Relaxed structures: Fm-3m Pb(110) on R-3m KYS2(10-14)

6 cells of Pb(110) on 3 of KYS2(10-14), with [1-1-1] along [20-2-1]; the film is strained by +0.4% and −0.6% in the plane and +0.3% along its normal. The learned potential PET-MAD placed the film on the substrate, for up to three pairs of terminations. DFT then relaxed up to 6 Å on each side of the interface, with the rest of the substrate held and the rest of the film rigid, and the same atoms of each slab alone.

The interface (K21Pb42S42Y21), relaxed in r2SCAN+rVV10:
126
Lattice="0 8.6315 0 -12.0796 0 0 0 0 44.8" pbc="T T F"
K -12.074 5.948 6.849
K -8.048 5.948 6.849
K -4.021 5.948 6.849
S -10.064 8.435 6.844
S -6.037 8.435 6.844
S -2.011 8.435 6.844
Y -8.053 1.541 7.227
Y -4.027 1.541 7.227
Y 0 1.541 7.227
S -10.065 3.459 7.195
S -6.038 3.459 7.195
S -2.012 3.459 7.195
S -8.053 1.663 9.871
S -4.026 1.663 9.871
S 0.001 1.663 9.871
Y -10.067 3.578 9.943
Y -6.04 3.578 9.943
Y -2.014 3.578 9.943
K -10.065 7.832 9.944
K -6.038 7.832 9.944
K -2.011 7.832 9.944
S -8.053 5.428 10.123
S -4.027 5.428 10.123
S 0 5.428 10.123
S -10.066 3.556 12.72
S -6.04 3.556 12.72
S -2.013 3.556 12.72
K -8.053 1.118 12.899
K -4.027 1.118 12.899
K 0 1.118 12.899
Y -8.053 5.434 12.899
Y -4.027 5.434 12.899
Y 0 5.434 12.899
S -10.066 7.311 13.078
S -6.04 7.311 13.078
S -2.013 7.311 13.078
S -8.053 5.435 15.657
S -4.027 5.435 15.657
S 0 5.435 15.657
K -10.066 2.996 15.837
K -6.04 2.996 15.837
K -2.013 2.996 15.837
Y -10.066 7.312 15.837
Y -6.04 7.312 15.837
Y -2.013 7.312 15.837
S -8.053 0.558 16.016
S -4.027 0.558 16.016
S 0 0.558 16.016
S -10.066 7.313 18.596
S -6.04 7.313 18.596
S -2.013 7.313 18.596
Y -8.053 0.559 18.775
Y -4.027 0.559 18.775
Y 0 0.559 18.775
K -8.053 4.875 18.775
K -4.027 4.875 18.775
K 0 4.875 18.775
S -10.066 2.437 18.954
S -6.04 2.437 18.954
S -2.013 2.437 18.954
S -12.073 0.562 21.527
S -8.056 0.558 21.552
S -4.025 0.558 21.557
Y -10.062 2.431 21.716
Y -6.034 2.413 21.73
Y -2.018 2.418 21.702
K -10.063 6.771 21.705
K -2.024 6.775 21.729
S -12.078 4.326 21.847
S -4.03 4.317 21.84
K -6.024 6.786 21.753
S -8.046 4.331 21.88
S -1.995 2.472 24.431
S -10.084 2.494 24.454
S -6.029 2.492 24.471
Y -3.988 4.367 24.519
Y -0.04 4.364 24.517
K -12.076 0.025 24.624
Y -8.043 4.33 24.562
K -8.089 0.04 24.767
S -10.079 6.184 24.82
S -2.007 6.154 24.826
S -6.024 6.167 24.9
K -3.969 0.093 24.973
Pb -10.873 6.432 27.585
Pb -5.211 6.386 27.674
Pb -8.965 3.516 27.775
Pb -3.11 3.571 27.789
Pb -0.893 0.723 27.904
Pb -6.809 0.86 27.946
Pb -0.009 3.682 28.897
Pb -9.924 0.776 29.248
Pb -1.968 6.425 29.246
Pb -3.839 0.664 29.254
Pb -8.053 6.514 29.25
Pb -6.052 3.654 29.394
Pb -2.948 3.559 31.026
Pb -9.059 3.653 31.014
Pb -6.988 0.627 31.11
Pb -0.864 0.791 31.071
Pb -11.128 6.363 31.174
Pb -4.887 6.54 31.228
Pb -10.015 0.729 32.893
Pb -3.976 0.729 32.893
Pb -12.029 3.606 32.893
Pb -5.989 3.606 32.893
Pb -8.002 6.484 32.893
Pb -1.962 6.484 32.893
Pb -6.994 0.727 34.628
Pb -0.954 0.727 34.628
Pb -9.007 3.604 34.628
Pb -2.967 3.604 34.628
Pb -11.021 6.481 34.628
Pb -4.981 6.481 34.628
Pb -10.018 0.724 36.462
Pb -3.978 0.724 36.462
Pb -12.031 3.601 36.462
Pb -5.991 3.601 36.462
Pb -8.005 6.478 36.462
Pb -1.965 6.478 36.462
Pb -6.991 0.718 37.942
Pb -0.952 0.718 37.942
Pb -9.005 3.595 37.942
Pb -2.965 3.595 37.942
Pb -11.018 6.472 37.942
Pb -4.978 6.472 37.942

The strained slab of Fm-3m Pb(110) alone (Pb42), relaxed in r2SCAN+rVV10:
42
Lattice="0 8.6315 0 -12.0796 0 0 0 0 24" pbc="T T F"
Pb -6.998 0.741 6.981
Pb -0.958 0.741 6.981
Pb -9.011 3.618 6.981
Pb -2.971 3.618 6.981
Pb -11.024 6.495 6.981
Pb -4.985 6.495 6.981
Pb -10.018 0.741 8.405
Pb -3.978 0.741 8.405
Pb -12.031 3.618 8.405
Pb -5.991 3.618 8.405
Pb -8.005 6.495 8.405
Pb -1.965 6.495 8.405
Pb -6.997 0.741 10.225
Pb -0.957 0.741 10.225
Pb -9.01 3.619 10.225
Pb -2.97 3.619 10.225
Pb -11.023 6.496 10.225
Pb -4.983 6.496 10.225
Pb -10.019 0.745 12.02
Pb -3.979 0.745 12.02
Pb -12.033 3.622 12.02
Pb -5.993 3.622 12.02
Pb -8.006 6.499 12.02
Pb -1.966 6.499 12.02
Pb -6.998 0.742 13.755
Pb -0.958 0.742 13.755
Pb -9.011 3.619 13.755
Pb -2.971 3.619 13.755
Pb -11.024 6.497 13.755
Pb -4.985 6.497 13.755
Pb -10.022 0.74 15.588
Pb -3.982 0.74 15.588
Pb -12.035 3.617 15.588
Pb -5.995 3.617 15.588
Pb -8.008 6.494 15.588
Pb -1.969 6.494 15.588
Pb -6.995 0.734 17.068
Pb -0.956 0.734 17.068
Pb -9.009 3.611 17.068
Pb -2.969 3.611 17.068
Pb -11.022 6.488 17.068
Pb -4.982 6.488 17.068
